Relaxed structures from a DFT study of interstitial B at the coincidence interface of Al-terminated θ-CuAl2(001) with two sheets of graphene

They can include metastable forms and reference structures, such as a clean host or a free molecule. Learned potentials proposed many of the starting structures, and made any amorphous part.

A periodic cell (Al60C80Cu30), relaxed in r2SCAN+rVV10 with the first 58 atoms held:
170
Lattice="5.9905 5.9905 0 -11.981 5.9905 0 -0.4196 -0.4196 19.7198" pbc="T T T"
C -1.664 1.918 14.944
C -3.055 2.309 14.935
C 0.729 2.502 14.941
C -0.66 2.914 14.92
C -5.859 3.106 14.927
C -7.25 3.51 14.918
C -1.061 4.307 14.917
C -2.451 4.716 14.936
C -7.655 4.902 14.927
C -9.041 5.315 14.938
C -0.06 5.302 14.94
C -5.254 5.507 14.93
C 3.722 5.499 14.941
C 2.335 5.91 14.925
C -2.864 6.102 14.932
C -4.254 6.506 14.918
C -9.45 6.704 14.92
C -10.842 7.105 14.925
C 1.934 7.302 14.92
C -8.452 7.706 14.935
C 0.545 7.71 14.938
C -4.659 7.897 14.932
C -6.044 8.309 14.936
C -2.257 8.504 14.942
C -8.843 9.097 14.944
C -6.454 9.7 14.917
C -7.846 10.1 14.92
C -5.459 10.701 14.94
C -1.261 0.516 14.996
C 1.737 3.51 14.996
C -3.456 3.708 14.985
C -4.858 4.113 14.963
C 1.332 4.911 14.953
C -6.648 5.902 14.963
C -11.84 6.102 14.953
C -0.46 6.701 14.998
C -1.862 7.109 14.981
C -7.053 7.305 14.985
C -3.652 8.898 14.981
C -4.059 10.301 14.998
Cu -1.098 0.675 17.244
Cu 1.895 3.673 17.244
Cu -3.961 3.789 17.232
Cu -6.971 6.799 17.232
Cu -0.973 6.787 17.231
Cu -3.974 9.788 17.231
Al -3.086 1.701 18.49
Al -6.033 2.825 18.484
Al -0.11 2.755 18.494
Al -7.935 4.728 18.484
Al -1.942 4.727 18.487
Al 3.975 4.66 18.494
Al -10.982 5.792 18.486
Al -4.933 5.828 18.483
Al 1.022 5.769 18.486
Al -9.06 7.675 18.49
Al -3.03 7.73 18.478
Al -6.034 8.819 18.487
Al 1.435 2.11 1.113
Al -1.546 3.215 1.101
Al -5.63 5.134 1.088
Al 0.342 5.12 1.11
Al -8.629 6.228 1.099
Al -2.636 6.23 1.101
Al 3.329 6.205 1.113
Al -4.53 8.126 1.1
Al 1.459 8.124 1.101
Al -7.544 9.213 1.1
Al -1.533 9.226 1.106
Al -5.644 11.105 1.109
Cu -0.609 1.17 2.301
Cu -3.586 4.178 2.285
Cu 2.388 4.163 2.301
Cu -6.583 7.174 2.284
Cu -0.59 7.173 2.289
Cu -3.589 10.171 2.288
Al -2.631 2.142 3.479
Al -5.619 3.212 3.473
Al 0.362 3.2 3.493
Al -7.548 5.142 3.472
Al -1.555 5.139 3.475
Al 4.42 5.135 3.492
Al -10.551 6.205 3.479
Al -4.553 6.207 3.465
Al 1.435 6.201 3.48
Al -8.62 8.132 3.478
Al -2.625 8.136 3.468
Al -5.623 9.205 3.472
Cu -0.6 1.174 4.701
Cu -3.59 4.176 4.68
Cu 2.394 4.171 4.701
Cu -6.586 7.171 4.678
Cu -0.597 7.172 4.683
Cu -3.59 10.164 4.682
Al -4.537 2.125 5.84
Al -1.542 3.227 5.849
Al -5.644 5.121 5.83
Al -8.639 6.225 5.838
Al -2.646 6.222 5.837
Al -4.538 8.115 5.834
Al -7.531 9.217 5.847
Al -1.539 9.22 5.84
Al -5.639 11.109 5.85
Al 1.446 2.128 5.866
Al 0.345 5.126 5.851
Al 3.345 6.217 5.867
Cu -3.594 4.175 7.125
Cu -6.588 7.168 7.123
Cu -0.601 7.176 7.132
Cu -3.587 10.162 7.128
Cu -0.597 1.18 7.161
Cu 2.4 4.175 7.16
Al -2.687 2.103 8.101
Al -5.666 3.259 8.09
Al 0.297 3.283 8.099
Al -7.507 5.101 8.091
Al -1.541 5.121 8.109
Al 4.507 5.064 8.097
Al -10.492 6.238 8.104
Al -4.522 6.239 8.087
Al 1.468 6.255 8.107
Al -8.659 8.079 8.099
Al -2.688 8.079 8.079
Al -5.637 9.214 8.11
C -1.192 0.502 11.623
C -0.189 1.506 11.621
C -2.989 2.299 11.613
C -4.383 2.704 11.614
C -0.593 2.898 11.618
C -1.985 3.302 11.613
C -7.182 3.498 11.629
C 1.804 3.497 11.623
C 0.411 3.902 11.619
C -4.787 4.097 11.623
C -6.179 4.5 11.631
C 2.807 4.501 11.621
C -2.39 4.695 11.611
C -3.783 5.1 11.619
C -8.979 5.294 11.613
C 0.007 5.294 11.615
C -10.373 5.699 11.611
C -1.386 5.699 11.611
C -6.583 5.893 11.622
C 2.404 5.893 11.617
C -7.976 6.297 11.613
C 1.01 6.298 11.61
C -4.187 6.492 11.622
C -5.58 6.896 11.618
C 3.406 6.896 11.62
C -10.777 7.093 11.618
C -1.791 7.092 11.622
C -3.183 7.496 11.627
C -8.381 7.691 11.613
C 0.605 7.691 11.613
C -9.774 8.096 11.621
C -0.788 8.096 11.622
C -5.985 8.289 11.611
C -7.377 8.694 11.614
C -3.587 8.889 11.622
C -4.981 9.293 11.611
C -2.584 9.892 11.621
C -7.782 10.087 11.62
C -5.385 10.686 11.616
C -6.778 11.09 11.621
Cu -1.041 0.731 19.621
Cu 1.95 3.729 19.622
Cu -3.997 3.766 19.606
Cu -6.995 6.763 19.605
Cu -1.005 6.763 19.61
Cu -3.997 9.755 19.61

A periodic cell (Al60BC80Cu30), relaxed in r2SCAN+rVV10 with the first 58 atoms held:
171
Lattice="5.9905 5.9905 0 -11.981 5.9905 0 -0.4196 -0.4196 19.7198" pbc="T T T"
C -1.664 1.918 14.944
C -3.055 2.309 14.935
C 0.729 2.502 14.941
C -0.66 2.914 14.92
C -5.859 3.106 14.927
C -7.25 3.51 14.918
C -1.061 4.307 14.917
C -2.451 4.716 14.936
C -7.655 4.902 14.927
C -9.041 5.315 14.938
C -0.06 5.302 14.94
C -5.254 5.507 14.93
C 3.722 5.499 14.941
C 2.335 5.91 14.925
C -2.864 6.102 14.932
C -4.254 6.506 14.918
C -9.45 6.704 14.92
C -10.842 7.105 14.925
C 1.934 7.302 14.92
C -8.452 7.706 14.935
C 0.545 7.71 14.938
C -4.659 7.897 14.932
C -6.044 8.309 14.936
C -2.257 8.504 14.942
C -8.843 9.097 14.944
C -6.454 9.7 14.917
C -7.846 10.1 14.92
C -5.459 10.701 14.94
C -1.261 0.516 14.996
C 1.737 3.51 14.996
C -3.456 3.708 14.985
C -4.858 4.113 14.963
C 1.332 4.911 14.953
C -6.648 5.902 14.963
C -11.84 6.102 14.953
C -0.46 6.701 14.998
C -1.862 7.109 14.981
C -7.053 7.305 14.985
C -3.652 8.898 14.981
C -4.059 10.301 14.998
Cu -1.098 0.675 17.244
Cu 1.895 3.673 17.244
Cu -3.961 3.789 17.232
Cu -6.971 6.799 17.232
Cu -0.973 6.787 17.231
Cu -3.974 9.788 17.231
Al -3.086 1.701 18.49
Al -6.033 2.825 18.484
Al -0.11 2.755 18.494
Al -7.935 4.728 18.484
Al -1.942 4.727 18.487
Al 3.975 4.66 18.494
Al -10.982 5.792 18.486
Al -4.933 5.828 18.483
Al 1.022 5.769 18.486
Al -9.06 7.675 18.49
Al -3.03 7.73 18.478
Al -6.034 8.819 18.487
Al 1.437 2.093 1.083
Al -1.54 3.215 1.099
Al -5.627 5.135 1.089
Al 0.331 5.131 1.081
Al -8.619 6.223 1.104
Al -2.635 6.236 1.102
Al 3.329 6.223 1.082
Al -4.531 8.12 1.102
Al 1.451 8.129 1.105
Al -7.532 9.204 1.07
Al -1.535 9.226 1.107
Al -5.648 11.106 1.109
Cu 2.39 4.163 2.223
Cu -0.607 1.171 2.293
Cu -3.585 4.184 2.279
Cu -6.573 7.17 2.281
Cu -0.598 7.18 2.284
Cu -3.587 10.168 2.284
Al 0.335 3.21 3.432
Al 4.454 5.127 3.431
Al 1.433 6.225 3.419
Al -8.612 8.113 3.42
Al -2.633 2.146 3.484
Al -5.622 3.22 3.468
Al -7.542 5.138 3.469
Al -1.568 5.158 3.488
Al -10.543 6.205 3.484
Al -4.552 6.217 3.475
Al -2.625 8.13 3.478
Al -5.606 9.189 3.488
Cu 2.396 4.174 4.529
Cu -0.596 1.178 4.711
Cu -3.601 4.19 4.672
Cu -6.58 7.169 4.696
Cu -0.6 7.179 4.698
Cu -3.576 10.155 4.677
Al -4.546 2.126 5.819
Al 1.443 2.113 5.784
Al -5.639 5.128 5.847
Al 0.314 5.099 5.769
Al -8.623 6.229 5.818
Al 3.357 6.241 5.782
Al -7.495 9.25 5.764
Al -1.573 3.186 5.858
Al -2.639 6.205 5.882
Al -4.544 8.14 5.886
Al -1.541 9.215 5.858
Al -5.604 11.16 5.863
Cu 2.402 4.179 6.788
Cu -0.592 1.185 7.229
Cu -3.586 4.156 7.152
Cu -0.56 7.116 7.168
Cu -6.624 7.233 7.165
Cu -3.593 10.186 7.161
Al -2.826 1.994 8.043
Al -1.424 4.949 8.044
Al -10.334 6.367 8.043
Al -5.764 9.403 8.043
Al -5.674 3.241 8.096
Al -7.489 5.114 8.093
Al -4.536 6.255 8.104
Al -2.665 8.069 8.1
Al 0.566 3.193 8.293
Al 4.232 5.18 8.299
Al 1.398 6.003 8.3
Al -8.575 8.355 8.305
B 2.4 4.183 8.837
C -2.433 4.702 11.647
C -3.826 5.107 11.646
C -9.022 5.301 11.648
C -10.415 5.706 11.649
C -2.627 9.898 11.649
C -1.235 0.509 11.672
C -0.231 1.512 11.666
C -3.032 2.306 11.655
C -4.425 2.711 11.652
C -0.635 2.905 11.671
C -2.028 3.309 11.651
C -7.225 3.504 11.655
C 1.761 3.504 11.734
C 0.369 3.908 11.705
C -4.829 4.104 11.651
C -6.222 4.508 11.657
C 2.765 4.507 11.738
C -0.036 5.3 11.684
C -1.429 5.705 11.655
C -6.626 5.9 11.655
C 2.361 5.899 11.714
C -8.019 6.304 11.655
C 0.968 6.304 11.684
C -4.23 6.5 11.65
C -5.622 6.904 11.652
C 3.362 6.902 11.681
C -10.819 7.1 11.67
C -1.833 7.098 11.656
C -3.226 7.502 11.655
C -8.424 7.698 11.68
C 0.563 7.698 11.661
C -9.817 8.103 11.705
C -0.83 8.102 11.656
C -6.027 8.297 11.658
C -7.42 8.702 11.685
C -3.63 8.895 11.651
C -5.023 9.3 11.65
C -7.825 10.094 11.714
C -5.427 10.693 11.655
C -6.821 11.096 11.679
Cu -1.041 0.731 19.61
Cu 1.95 3.729 19.593
Cu -3.994 3.766 19.603
Cu -6.991 6.757 19.594
Cu -1.007 6.77 19.599
Cu -4.001 9.756 19.607

A periodic cell (Al60BC80Cu30), relaxed in r2SCAN+rVV10 with the first 58 atoms held:
171
Lattice="5.9905 5.9905 0 -11.981 5.9905 0 -0.4196 -0.4196 19.7198" pbc="T T T"
C -1.664 1.918 14.944
C -3.055 2.309 14.935
C 0.729 2.502 14.941
C -0.66 2.914 14.92
C -5.859 3.106 14.927
C -7.25 3.51 14.918
C -1.061 4.307 14.917
C -2.451 4.716 14.936
C -7.655 4.902 14.927
C -9.041 5.315 14.938
C -0.06 5.302 14.94
C -5.254 5.507 14.93
C 3.722 5.499 14.941
C 2.335 5.91 14.925
C -2.864 6.102 14.932
C -4.254 6.506 14.918
C -9.45 6.704 14.92
C -10.842 7.105 14.925
C 1.934 7.302 14.92
C -8.452 7.706 14.935
C 0.545 7.71 14.938
C -4.659 7.897 14.932
C -6.044 8.309 14.936
C -2.257 8.504 14.942
C -8.843 9.097 14.944
C -6.454 9.7 14.917
C -7.846 10.1 14.92
C -5.459 10.701 14.94
C -1.261 0.516 14.996
C 1.737 3.51 14.996
C -3.456 3.708 14.985
C -4.858 4.113 14.963
C 1.332 4.911 14.953
C -6.648 5.902 14.963
C -11.84 6.102 14.953
C -0.46 6.701 14.998
C -1.862 7.109 14.981
C -7.053 7.305 14.985
C -3.652 8.898 14.981
C -4.059 10.301 14.998
Cu -1.098 0.675 17.244
Cu 1.895 3.673 17.244
Cu -3.961 3.789 17.232
Cu -6.971 6.799 17.232
Cu -0.973 6.787 17.231
Cu -3.974 9.788 17.231
Al -3.086 1.701 18.49
Al -6.033 2.825 18.484
Al -0.11 2.755 18.494
Al -7.935 4.728 18.484
Al -1.942 4.727 18.487
Al 3.975 4.66 18.494
Al -10.982 5.792 18.486
Al -4.933 5.828 18.483
Al 1.022 5.769 18.486
Al -9.06 7.675 18.49
Al -3.03 7.73 18.478
Al -6.034 8.819 18.487
Al 1.433 2.114 1.119
Al -1.545 3.21 1.103
Al -5.634 5.131 1.077
Al 0.341 5.12 1.114
Al -8.628 6.229 1.099
Al -2.637 6.234 1.1
Al 3.33 6.205 1.116
Al -4.53 8.127 1.101
Al 1.456 8.126 1.102
Al -7.553 9.216 1.101
Al -1.533 9.228 1.103
Al -5.648 11.106 1.113
Cu -0.607 1.169 2.31
Cu -3.589 4.179 2.277
Cu 2.383 4.17 2.31
Cu -6.587 7.176 2.276
Cu -0.588 7.174 2.287
Cu -3.59 10.179 2.286
Al -2.629 2.139 3.479
Al -5.632 3.22 3.474
Al 0.366 3.193 3.512
Al -7.545 5.135 3.475
Al -1.549 5.141 3.464
Al 4.406 5.147 3.512
Al -10.548 6.213 3.492
Al -4.557 6.21 3.456
Al 1.435 6.212 3.492
Al -8.63 8.138 3.477
Al -2.614 8.152 3.479
Al -5.629 9.22 3.457
Cu -0.596 1.172 4.723
Cu -3.601 4.18 4.654
Cu 2.382 4.184 4.721
Cu -6.588 7.171 4.651
Cu -0.605 7.182 4.686
Cu -3.588 10.165 4.684
Al -1.538 3.237 5.824
Al -2.667 6.222 5.798
Al -4.548 8.105 5.795
Al -7.533 9.231 5.822
Al 1.46 2.123 5.897
Al -4.587 2.162 5.859
Al -5.647 5.127 5.878
Al 0.331 5.151 5.862
Al -8.61 6.186 5.854
Al 3.332 6.241 5.897
Al -1.551 9.219 5.912
Al -5.624 11.106 5.86
Cu -3.606 4.186 7.057
Cu -6.588 7.168 7.055
Cu -0.649 7.197 7.149
Cu -3.578 10.125 7.144
Cu -0.591 1.18 7.197
Cu 2.388 4.192 7.195
Al -2.901 7.879 8.026
Al -2.674 2.165 8.104
Al 0.225 3.353 8.087
Al 4.56 5.009 8.089
Al -1.648 5.172 8.142
Al -10.457 6.233 8.109
Al 1.451 6.304 8.113
Al -8.609 8.105 8.102
Al -5.602 9.126 8.14
Al -5.51 3.098 8.286
Al -7.688 5.275 8.288
Al -4.771 6.003 8.436
B -6.087 4.701 9.553
C -6.08 4.719 11.317
C -7.102 3.696 11.527
C -1.092 0.719 11.634
C -2.482 1.119 11.631
C 1.303 1.321 11.624
C -0.087 1.722 11.631
C 2.302 2.326 11.629
C -2.885 2.512 11.627
C -4.276 2.917 11.602
C -0.491 3.114 11.635
C -1.882 3.515 11.636
C 1.902 3.716 11.634
C -8.484 4.109 11.59
C 0.51 4.119 11.634
C -4.663 4.3 11.571
C 4.296 4.317 11.634
C 2.904 4.721 11.631
C -2.287 4.905 11.64
C -3.682 5.303 11.627
C 5.302 5.318 11.633
C -8.886 5.511 11.593
C 0.104 5.51 11.631
C -10.271 5.915 11.614
C -1.287 5.911 11.639
C -6.498 6.135 11.57
C 2.504 6.11 11.626
C -7.881 6.522 11.601
C 1.107 6.518 11.616
C -4.094 6.705 11.623
C -5.495 7.116 11.626
C -1.697 7.302 11.634
C -3.096 7.703 11.638
C -8.286 7.914 11.625
C 0.703 7.902 11.595
C -0.699 8.305 11.591
C -5.894 8.511 11.639
C -7.283 8.916 11.634
C -3.496 9.101 11.633
C -4.888 9.511 11.638
C -5.288 10.903 11.629
Cu -1.04 0.729 19.623
Cu 1.947 3.732 19.623
Cu -3.996 3.767 19.603
Cu -6.995 6.766 19.601
Cu -1.003 6.762 19.607
Cu -3.999 9.758 19.607

A periodic cell (Al60BC80Cu30), relaxed in r2SCAN+rVV10 with the first 58 atoms held:
171
Lattice="5.9905 5.9905 0 -11.981 5.9905 0 -0.4196 -0.4196 19.7198" pbc="T T T"
C -1.664 1.918 14.944
C -3.055 2.309 14.935
C 0.729 2.502 14.941
C -0.66 2.914 14.92
C -5.859 3.106 14.927
C -7.25 3.51 14.918
C -1.061 4.307 14.917
C -2.451 4.716 14.936
C -7.655 4.902 14.927
C -9.041 5.315 14.938
C -0.06 5.302 14.94
C -5.254 5.507 14.93
C 3.722 5.499 14.941
C 2.335 5.91 14.925
C -2.864 6.102 14.932
C -4.254 6.506 14.918
C -9.45 6.704 14.92
C -10.842 7.105 14.925
C 1.934 7.302 14.92
C -8.452 7.706 14.935
C 0.545 7.71 14.938
C -4.659 7.897 14.932
C -6.044 8.309 14.936
C -2.257 8.504 14.942
C -8.843 9.097 14.944
C -6.454 9.7 14.917
C -7.846 10.1 14.92
C -5.459 10.701 14.94
C -1.261 0.516 14.996
C 1.737 3.51 14.996
C -3.456 3.708 14.985
C -4.858 4.113 14.963
C 1.332 4.911 14.953
C -6.648 5.902 14.963
C -11.84 6.102 14.953
C -0.46 6.701 14.998
C -1.862 7.109 14.981
C -7.053 7.305 14.985
C -3.652 8.898 14.981
C -4.059 10.301 14.998
Cu -1.098 0.675 17.244
Cu 1.895 3.673 17.244
Cu -3.961 3.789 17.232
Cu -6.971 6.799 17.232
Cu -0.973 6.787 17.231
Cu -3.974 9.788 17.231
Al -3.086 1.701 18.49
Al -6.033 2.825 18.484
Al -0.11 2.755 18.494
Al -7.935 4.728 18.484
Al -1.942 4.727 18.487
Al 3.975 4.66 18.494
Al -10.982 5.792 18.486
Al -4.933 5.828 18.483
Al 1.022 5.769 18.486
Al -9.06 7.675 18.49
Al -3.03 7.73 18.478
Al -6.034 8.819 18.487
Al 1.428 2.112 1.117
Al -1.546 3.215 1.106
Al -5.633 5.133 1.084
Al 0.347 5.118 1.11
Al -8.63 6.229 1.1
Al -2.64 6.227 1.101
Al 3.328 6.202 1.118
Al -4.533 8.121 1.101
Al 1.455 8.124 1.101
Al -7.547 9.214 1.105
Al -1.532 9.229 1.096
Al -5.649 11.112 1.11
Cu -0.616 1.172 2.31
Cu -3.591 4.172 2.284
Cu 2.388 4.159 2.31
Cu -6.591 7.174 2.283
Cu -0.593 7.172 2.28
Cu -3.592 10.173 2.279
Al -2.641 2.137 3.492
Al -5.631 3.22 3.476
Al 0.367 3.191 3.511
Al -7.543 5.136 3.473
Al -1.56 5.127 3.462
Al 4.408 5.145 3.512
Al -10.56 6.212 3.479
Al -4.575 6.19 3.479
Al 1.436 6.197 3.48
Al -8.628 8.124 3.489
Al -2.633 8.133 3.456
Al -5.639 9.206 3.46
Cu -0.616 1.181 4.723
Cu -3.604 4.177 4.684
Cu 2.395 4.161 4.721
Cu -6.588 7.164 4.682
Cu -0.605 7.174 4.655
Cu -3.59 10.163 4.654
Al 0.332 5.111 5.824
Al -2.649 6.238 5.798
Al -4.528 8.121 5.798
Al -5.658 11.101 5.821
Al 1.447 2.107 5.897
Al -4.579 2.168 5.86
Al -1.574 3.232 5.863
Al -5.645 5.125 5.908
Al -8.601 6.193 5.854
Al 3.318 6.225 5.898
Al -7.531 9.192 5.859
Al -1.547 9.217 5.88
Cu -3.624 4.215 7.148
Cu -6.553 7.147 7.144
Cu -0.615 7.175 7.059
Cu -3.593 10.16 7.054
Cu -0.618 1.182 7.198
Cu 2.396 4.162 7.194
Al -4.306 6.458 8.027
Al -2.737 2.116 8.112
Al 0.226 3.343 8.089
Al 4.564 4.995 8.085
Al -1.596 5.213 8.14
Al -10.518 6.187 8.103
Al 1.405 6.239 8.105
Al -8.653 8.041 8.111
Al -5.543 9.165 8.145
Al -5.521 3.091 8.285
Al -7.695 5.271 8.293
Al -2.446 8.337 8.43
B -7.132 3.656 9.547
C -7.17 3.624 11.316
C -6.149 4.646 11.525
C -1.183 0.63 11.632
C -2.572 1.031 11.625
C 1.212 1.232 11.625
C -0.178 1.633 11.63
C 2.217 2.232 11.624
C -2.98 2.428 11.614
C -4.364 2.831 11.593
C -0.581 3.024 11.63
C -1.971 3.43 11.626
C 1.816 3.622 11.632
C -8.587 4.043 11.565
C 0.424 4.025 11.634
C -4.766 4.233 11.588
C 4.211 4.223 11.629
C 2.819 4.626 11.63
C -2.372 4.822 11.632
C -3.764 5.232 11.625
C 5.211 5.229 11.633
C -8.975 5.425 11.596
C 0.023 5.417 11.633
C -10.366 5.83 11.62
C -1.367 5.821 11.635
C -6.561 6.028 11.587
C 2.418 6.016 11.627
C -7.963 6.43 11.591
C 1.026 6.419 11.623
C -4.164 6.63 11.626
C -5.563 7.031 11.624
C -1.764 7.217 11.621
C -3.166 7.629 11.615
C -8.367 7.815 11.613
C 0.621 7.811 11.599
C -0.761 8.198 11.567
C -5.973 8.422 11.631
C -7.365 8.823 11.625
C -3.578 9.03 11.62
C -4.973 9.428 11.634
C -5.378 10.818 11.632
Cu -1.045 0.734 19.623
Cu 1.952 3.727 19.623
Cu -3.997 3.764 19.604
Cu -6.997 6.765 19.602
Cu -1.005 6.761 19.607
Cu -4 9.755 19.607

A periodic cell (Al60C80Cu30), relaxed in r2SCAN+rVV10 with the first 58 atoms held:
170
Lattice="5.9905 5.9905 0 -11.981 5.9905 0 -0.4196 -0.4196 19.7198" pbc="T T T"
C -1.664 1.918 14.944
C -3.055 2.309 14.935
C 0.729 2.502 14.941
C -0.66 2.914 14.92
C -5.859 3.106 14.927
C -7.25 3.51 14.918
C -1.061 4.307 14.917
C -2.451 4.716 14.936
C -7.655 4.902 14.927
C -9.041 5.315 14.938
C -0.06 5.302 14.94
C -5.254 5.507 14.93
C 3.722 5.499 14.941
C 2.335 5.91 14.925
C -2.864 6.102 14.932
C -4.254 6.506 14.918
C -9.45 6.704 14.92
C -10.842 7.105 14.925
C 1.934 7.302 14.92
C -8.452 7.706 14.935
C 0.545 7.71 14.938
C -4.659 7.897 14.932
C -6.044 8.309 14.936
C -2.257 8.504 14.942
C -8.843 9.097 14.944
C -6.454 9.7 14.917
C -7.846 10.1 14.92
C -5.459 10.701 14.94
C -1.261 0.516 14.996
C 1.737 3.51 14.996
C -3.456 3.708 14.985
C -4.858 4.113 14.963
C 1.332 4.911 14.953
C -6.648 5.902 14.963
C -11.84 6.102 14.953
C -0.46 6.701 14.998
C -1.862 7.109 14.981
C -7.053 7.305 14.985
C -3.652 8.898 14.981
C -4.059 10.301 14.998
Cu -1.098 0.675 17.244
Cu 1.895 3.673 17.244
Cu -3.961 3.789 17.232
Cu -6.971 6.799 17.232
Cu -0.973 6.787 17.231
Cu -3.974 9.788 17.231
Al -3.086 1.701 18.49
Al -6.033 2.825 18.484
Al -0.11 2.755 18.494
Al -7.935 4.728 18.484
Al -1.942 4.727 18.487
Al 3.975 4.66 18.494
Al -10.982 5.792 18.486
Al -4.933 5.828 18.483
Al 1.022 5.769 18.486
Al -9.06 7.675 18.49
Al -3.03 7.73 18.478
Al -6.034 8.819 18.487
Al 1.435 2.11 1.112
Al -1.546 3.215 1.1
Al -5.63 5.135 1.088
Al 0.342 5.12 1.109
Al -8.628 6.228 1.1
Al -2.637 6.23 1.1
Al 3.329 6.204 1.113
Al -4.531 8.126 1.101
Al 1.459 8.123 1.099
Al -7.544 9.213 1.1
Al -1.533 9.226 1.106
Al -5.643 11.105 1.11
Cu -0.608 1.169 2.3
Cu -3.587 4.178 2.284
Cu 2.389 4.162 2.301
Cu -6.583 7.175 2.285
Cu -0.59 7.173 2.287
Cu -3.589 10.171 2.289
Al -2.631 2.141 3.477
Al -5.62 3.213 3.471
Al 0.363 3.199 3.492
Al -7.549 5.143 3.473
Al -1.555 5.138 3.472
Al 4.421 5.134 3.492
Al -10.55 6.205 3.48
Al -4.554 6.207 3.466
Al 1.436 6.201 3.478
Al -8.62 8.131 3.48
Al -2.626 8.136 3.467
Al -5.623 9.205 3.474
Cu -0.6 1.175 4.701
Cu -3.59 4.175 4.678
Cu 2.394 4.17 4.701
Cu -6.586 7.171 4.681
Cu -0.597 7.171 4.68
Cu -3.59 10.164 4.683
Al -4.537 2.123 5.836
Al -1.542 3.228 5.847
Al -5.643 5.12 5.831
Al 0.345 5.125 5.848
Al -8.638 6.223 5.842
Al -2.647 6.222 5.833
Al -4.539 8.115 5.837
Al -1.537 9.22 5.838
Al -5.639 11.11 5.85
Al 1.446 2.126 5.866
Al 3.345 6.216 5.865
Al -7.532 9.216 5.851
Cu -3.593 4.174 7.121
Cu -6.588 7.167 7.13
Cu -0.6 7.175 7.125
Cu -3.585 10.161 7.13
Cu -0.598 1.183 7.16
Cu 2.4 4.174 7.16
Al -2.692 2.101 8.095
Al -5.658 3.249 8.092
Al 0.293 3.288 8.095
Al -7.498 5.091 8.088
Al -1.546 5.126 8.108
Al 4.503 5.071 8.1
Al -10.499 6.233 8.109
Al -4.516 6.239 8.086
Al 1.464 6.252 8.105
Al -8.666 8.074 8.1
Al -2.682 8.079 8.078
Al -5.641 9.221 8.109
C -1.307 0.59 11.62
C -2.699 0.994 11.619
C 1.088 1.19 11.614
C -0.304 1.594 11.618
C 2.091 2.193 11.617
C -3.104 2.387 11.611
C -4.498 2.792 11.61
C -0.708 2.986 11.617
C -2.101 3.39 11.611
C -7.298 3.586 11.625
C 1.688 3.585 11.62
C -8.69 3.989 11.619
C 0.295 3.99 11.618
C -4.902 4.185 11.619
C 4.084 4.184 11.614
C -6.294 4.588 11.627
C 2.692 4.589 11.617
C -2.506 4.783 11.607
C -3.899 5.188 11.614
C 5.088 5.188 11.616
C -9.094 5.382 11.61
C -0.109 5.382 11.613
C -10.488 5.787 11.607
C -1.502 5.787 11.607
C -6.698 5.981 11.619
C 2.288 5.981 11.615
C -8.091 6.385 11.611
C 0.895 6.386 11.608
C -4.303 6.581 11.619
C -5.695 6.984 11.615
C -1.907 7.181 11.618
C -3.299 7.584 11.624
C -8.496 7.779 11.609
C 0.489 7.779 11.609
C -0.903 8.184 11.618
C -6.1 8.377 11.607
C -7.493 8.782 11.609
C -3.703 8.976 11.619
C -5.096 9.382 11.608
C -5.501 10.774 11.612
Cu -1.041 0.731 19.621
Cu 1.951 3.729 19.622
Cu -3.998 3.766 19.606
Cu -6.995 6.764 19.605
Cu -1.005 6.763 19.61
Cu -3.997 9.755 19.61
